Relaxed structures: Fr4Au4Se3S

Hydrostatic pressure was applied to Fr4Au4Se3S. The atoms and the lattice relaxed at each pressure.

Fr4Au4Se3S (Imm2), at 1.5 GPa, relaxed in r2SCAN:
{"group": "Imm2", "cell": {"a": 7.129, "b": 13.63, "c": 8.621}, "sites": [["Au", "4d", 0, 0.1199, 0.0024], ["Au", "4d", 0, 0.3734, 0.0011], ["Fr", "2a", 0, 0, 0.6187], ["Fr", "2b", 0, 0.5, 0.6306], ["Fr", "4d", 0, 0.248, 0.3723], ["S", "2a", 0, 0, 0.193], ["Se", "2b", 0, 0.5, 0.1998], ["Se", "4d", 0, 0.2463, 0.8032]]}

Fr4Au4Se3S (Imm2), at 1.5 GPa, relaxed in PBEsol:
{"group": "Imm2", "cell": {"a": 7.01, "b": 13.309, "c": 8.529}, "sites": [["Au", "4d", 0, 0.1195, 0.9977], ["Au", "4d", 0, 0.3731, 0.9987], ["Fr", "2a", 0, 0, 0.3815], ["Fr", "2b", 0, 0.5, 0.3686], ["Fr", "4d", 0, 0.2479, 0.6279], ["S", "2a", 0, 0, 0.8023], ["Se", "2b", 0, 0.5, 0.7956], ["Se", "4d", 0, 0.2461, 0.2016]]}

Fr4Au4Se3S (Imm2), at 3 GPa, relaxed in r2SCAN:
{"group": "Imm2", "cell": {"a": 6.962, "b": 13.273, "c": 8.548}, "sites": [["Au", "4d", 0, 0.1201, 0.002], ["Au", "4d", 0, 0.3734, 0.0015], ["Fr", "2a", 0, 0, 0.6161], ["Fr", "2b", 0, 0.5, 0.6288], ["Fr", "4d", 0, 0.2479, 0.3746], ["S", "2a", 0, 0, 0.1986], ["Se", "2b", 0, 0.5, 0.2065], ["Se", "4d", 0, 0.2466, 0.7969]]}

Fr4Au4Se3S (Imm2), at 3 GPa, relaxed in PBEsol:
{"group": "Imm2", "cell": {"a": 6.839, "b": 12.939, "c": 8.472}, "sites": [["Au", "4d", 0, 0.1199, 0.9981], ["Au", "4d", 0, 0.3732, 0.9981], ["Fr", "2a", 0, 0, 0.3845], ["Fr", "2b", 0, 0.5, 0.3708], ["Fr", "4d", 0, 0.2478, 0.6252], ["S", "2a", 0, 0, 0.7972], ["Se", "2b", 0, 0.5, 0.7888], ["Se", "4d", 0, 0.2466, 0.208]]}

Fr4Au4Se3S (Imm2), at 4.5 GPa, relaxed in r2SCAN:
{"group": "Imm2", "cell": {"a": 6.829, "b": 13.008, "c": 8.492}, "sites": [["Au", "4d", 0, 0.1265, 0.0018], ["Au", "4d", 0, 0.3797, 0.0019], ["Fr", "2a", 0, 0, 0.6274], ["Fr", "2b", 0, 0.5, 0.6142], ["Fr", "4d", 0, 0.2521, 0.3762], ["S", "2b", 0, 0.5, 0.2026], ["Se", "2a", 0, 0, 0.2114], ["Se", "4d", 0, 0.2531, 0.7923]]}

Fr4Au4Se3S (Imm2), at 4.5 GPa, relaxed in PBEsol:
{"group": "Imm2", "cell": {"a": 6.704, "b": 12.676, "c": 8.427}, "sites": [["Au", "4d", 0, 0.1268, 0.0022], ["Au", "4d", 0, 0.3795, 0.0019], ["Fr", "2a", 0, 0, 0.6275], ["Fr", "2b", 0, 0.5, 0.6137], ["Fr", "4d", 0, 0.2523, 0.3766], ["S", "2b", 0, 0.5, 0.2064], ["Se", "2a", 0, 0, 0.216], ["Se", "4d", 0, 0.2531, 0.7874]]}
